Relaxed point defects in MgGa2GeN4 (I-42m)

Each is one defect in a periodic cell, named by the atoms that it adds and removes. Nearby atoms may have rearranged, and its site needn't be the most stable one. Unless it was free, the lattice is the bulk crystal's, which may come from another functional.

One interstitial Cu atom (CuGa20Ge10Mg10N40, charge +1), relaxed in r2SCAN:
81
Lattice="-4.5741 0 8.8146 -9.1482 4.5741 0 -6.8612 -6.8612 -4.4073" pbc="T T T"
N -8.07 -5.633 -3.313
N -10.205 -3.503 -3.304
Ga -11.424 -4.579 -2.222
Ga -6.871 -4.564 -2.231
Ga -13.714 -2.302 -2.235
Ga -9.139 -2.295 -2.211
Ga -11.409 0.014 -2.221
N -14.962 -1.244 -1.17
N -12.457 1.272 -1.167
N -10.356 -5.787 -1.125
N -12.492 -3.355 -1.136
N -7.921 -3.354 -1.123
N -10.349 -1.209 -1.132
N -5.769 -1.2 -1.125
N -7.914 1.232 -1.132
Mg -13.713 0.018 -0.276
Mg -13.707 -4.572 -0.024
Mg -9.145 -4.568 -0.021
Ge -16.001 -2.28 -0.016
Ge -11.409 -2.295 -0.043
Ge -6.862 -2.259 -0.042
Mg -9.127 0.014 -0.031
Mg -4.555 0.023 -0.021
Ge -11.413 2.313 -0.021
Ge -6.848 2.29 -0.018
N -14.94 -3.364 1.087
N -10.352 -3.341 1.096
N -5.8 -3.318 1.075
N -17.084 -1.223 1.093
N -12.468 -1.229 1.071
N -7.916 -1.207 1.092
N -3.325 -1.186 1.09
N -10.332 1.247 1.08
N -5.781 1.222 1.093
N -7.914 3.36 1.084
Cu -13.717 0.004 2.012
Ga -11.406 -4.567 2.194
Ga -13.712 -2.397 2.199
Ga -18.293 -2.285 2.204
Ga -9.133 -2.272 2.181
Ga -4.554 -2.155 2.197
Ga -16.116 0.009 2.199
Ga -11.304 0.021 2.19
Ga -6.86 0.022 2.185
Ga -2.261 0.021 2.198
Ga -9.127 2.315 2.188
N -10.194 -5.626 3.293
N -17.216 -3.499 3.284
N -12.62 -3.513 3.306
N -8.085 -3.477 3.307
N -10.183 -1.067 3.299
N -5.645 -1.031 3.299
N -12.614 1.1 3.339
N -8.073 1.087 3.275
N -10.206 3.514 3.286
N -14.799 -1.08 3.351
Mg -11.417 -6.841 4.4
Ge -13.715 -4.573 4.402
Ge -9.145 -4.559 4.416
Mg -16.02 -2.298 4.424
Mg -11.415 -2.276 4.404
Mg -6.846 -2.266 4.404
Ge -9.121 0.024 4.399
Ge -4.561 0.027 4.409
Mg -11.406 2.322 4.423
Ge -13.7 0.011 4.506
N -10.203 -3.489 5.528
N -17.219 -1.051 5.522
N -12.621 -1.075 5.54
N -8.054 -1.038 5.502
N -14.779 1.103 5.529
N -10.201 1.078 5.506
N -5.626 1.095 5.512
N -12.647 3.524 5.512
Ga -9.125 -2.242 6.581
Ga -11.407 0.021 6.608
Ga -6.839 0.024 6.603
Ga -13.707 2.322 6.618
Ga -9.144 2.289 6.604
N -5.773 -1.186 7.7
N -7.915 1.237 7.688

One interstitial Cu atom (CuGa20Ge10Mg10N40, charge +3, atomic moments summing to 1.6 μB), loosely relaxed in r2SCAN:
81
Lattice="-4.5741 0 8.8146 -9.1482 4.5741 0 -6.8612 -6.8612 -4.4073" pbc="T T T"
N -8.1 -5.639 -3.308
N -10.223 -3.494 -3.304
Ga -11.446 -4.579 -2.22
Ga -6.9 -4.577 -2.234
Ga -13.732 -2.315 -2.244
Ga -9.16 -2.31 -2.194
Ga -11.428 0.014 -2.214
N -14.994 -1.263 -1.178
N -12.47 1.274 -1.163
N -10.383 -5.787 -1.124
N -7.944 -3.369 -1.109
N -12.519 -3.35 -1.127
N -10.368 -1.204 -1.12
N -5.781 -1.214 -1.111
N -7.925 1.231 -1.128
Mg -13.724 -0.006 -0.355
Ge -11.428 -2.298 -0.055
Ge -6.886 -2.266 -0.054
Mg -9.182 -4.576 -0.015
Ge -16.03 -2.297 -0.023
Mg -9.129 0.009 -0.025
Mg -4.572 0.022 -0.016
Ge -11.426 2.311 -0.019
Ge -6.862 2.288 -0.014
N -14.964 -3.368 1.088
N -5.814 -3.357 1.092
N -10.395 -3.327 1.109
N -17.113 -1.235 1.091
N -12.511 -1.2 1.09
N -7.921 -1.231 1.105
N -3.345 -1.196 1.097
N -10.348 1.24 1.085
N -5.799 1.224 1.1
N -7.932 3.357 1.083
Cu -13.748 0.008 1.989
Ga -11.432 -4.584 2.198
Ga -13.722 -2.452 2.198
Ga -18.324 -2.302 2.206
Ga -9.153 -2.281 2.189
Ga -4.579 -2.117 2.203
Ga -16.193 -0.007 2.208
Ga -11.271 0 2.192
Ga -6.878 0.022 2.185
Ga -2.286 0.019 2.203
Ga -9.138 2.31 2.189
N -10.216 -5.633 3.292
N -17.231 -3.498 3.28
N -12.636 -3.522 3.317
N -8.111 -3.481 3.319
N -10.197 -1.083 3.313
N -14.768 -1.034 3.311
N -5.674 -1.037 3.307
N -12.679 1.031 3.299
N -8.094 1.078 3.274
N -10.236 3.499 3.281
Mg -11.439 -6.846 4.407
Ge -13.742 -4.586 4.407
Ge -9.175 -4.572 4.424
Mg -16.038 -2.303 4.419
Mg -11.426 -2.292 4.42
Mg -6.869 -2.269 4.416
Ge -9.131 0.016 4.407
Ge -4.583 0.026 4.412
Mg -11.428 2.304 4.418
Mg -6.867 2.274 4.382
Ge -13.712 0 4.575
N -10.219 -3.502 5.544
N -17.227 -1.053 5.52
N -8.072 -1.041 5.511
N -14.797 1.104 5.543
N -10.23 1.066 5.503
N -5.649 1.087 5.517
N -12.67 3.507 5.501
N -12.631 -1.092 5.565
Ga -9.139 -2.244 6.581
Ga -11.416 0.015 6.628
Ga -6.858 0.016 6.611
Ga -13.721 2.325 6.635
Ga -9.168 2.277 6.606
N -5.79 -1.19 7.706
N -7.938 1.233 7.686

One interstitial Cu atom (CuGa20Ge10Mg10N40, charge +2, atomic moments summing to 0.8 μB), loosely relaxed in r2SCAN:
81
Lattice="-4.5741 0 8.8146 -9.1482 4.5741 0 -6.8612 -6.8612 -4.4073" pbc="T T T"
N -8.071 -5.635 -3.312
N -10.203 -3.499 -3.3
Ga -11.424 -4.578 -2.223
Ga -6.875 -4.568 -2.237
Ga -13.716 -2.306 -2.247
Ga -9.14 -2.299 -2.203
Ga -11.405 0.018 -2.223
N -14.968 -1.25 -1.174
N -12.452 1.278 -1.166
N -10.357 -5.78 -1.121
N -12.501 -3.351 -1.137
N -7.918 -3.357 -1.114
N -10.353 -1.202 -1.122
N -5.76 -1.201 -1.126
N -7.91 1.231 -1.129
Mg -13.706 0.007 -0.333
Ge -11.419 -2.297 -0.058
Ge -6.855 -2.254 -0.057
Mg -9.154 -4.564 -0.016
Ge -16.008 -2.288 -0.022
Mg -9.115 0.012 -0.025
Mg -4.552 0.029 -0.022
Ge -11.408 2.319 -0.021
Ge -6.844 2.292 -0.018
N -14.947 -3.368 1.085
N -10.373 -3.32 1.105
N -5.783 -3.311 1.104
N -17.087 -1.223 1.09
N -12.492 -1.227 1.101
N -7.896 -1.222 1.102
N -3.32 -1.179 1.09
N -10.335 1.244 1.082
N -5.779 1.226 1.094
N -7.916 3.36 1.08
Cu -13.729 0.003 1.969
Ga -11.409 -4.574 2.199
Ga -13.711 -2.443 2.2
Ga -18.296 -2.292 2.205
Ga -9.132 -2.27 2.184
Ga -4.548 -2.112 2.205
Ga -16.139 -0.002 2.203
Ga -11.288 0.022 2.195
Ga -6.855 0.031 2.188
Ga -2.26 0.028 2.203
Ga -9.126 2.317 2.187
N -10.191 -5.625 3.29
N -17.213 -3.497 3.283
N -12.618 -3.519 3.317
N -8.084 -3.475 3.309
N -14.767 -1.064 3.328
N -10.184 -1.069 3.302
N -5.648 -1.022 3.309
N -12.647 1.087 3.318
N -8.077 1.085 3.271
N -10.212 3.509 3.283
Mg -11.417 -6.842 4.398
Ge -13.719 -4.58 4.408
Ge -9.147 -4.564 4.417
Mg -16.01 -2.302 4.416
Mg -11.412 -2.281 4.412
Mg -6.844 -2.261 4.407
Ge -9.118 0.025 4.401
Ge -4.559 0.035 4.416
Mg -11.415 2.317 4.416
Mg -6.85 2.282 4.378
Ge -13.694 0.011 4.529
N -10.198 -3.493 5.532
N -17.209 -1.05 5.517
N -12.619 -1.079 5.55
N -8.053 -1.035 5.502
N -14.777 1.106 5.531
N -10.209 1.076 5.499
N -5.629 1.099 5.516
N -12.648 3.522 5.51
Ga -9.12 -2.239 6.574
Ga -11.403 0.023 6.612
Ga -6.839 0.025 6.605
Ga -13.702 2.324 6.624
Ga -9.151 2.281 6.603
N -5.772 -1.187 7.698
N -7.916 1.239 7.685
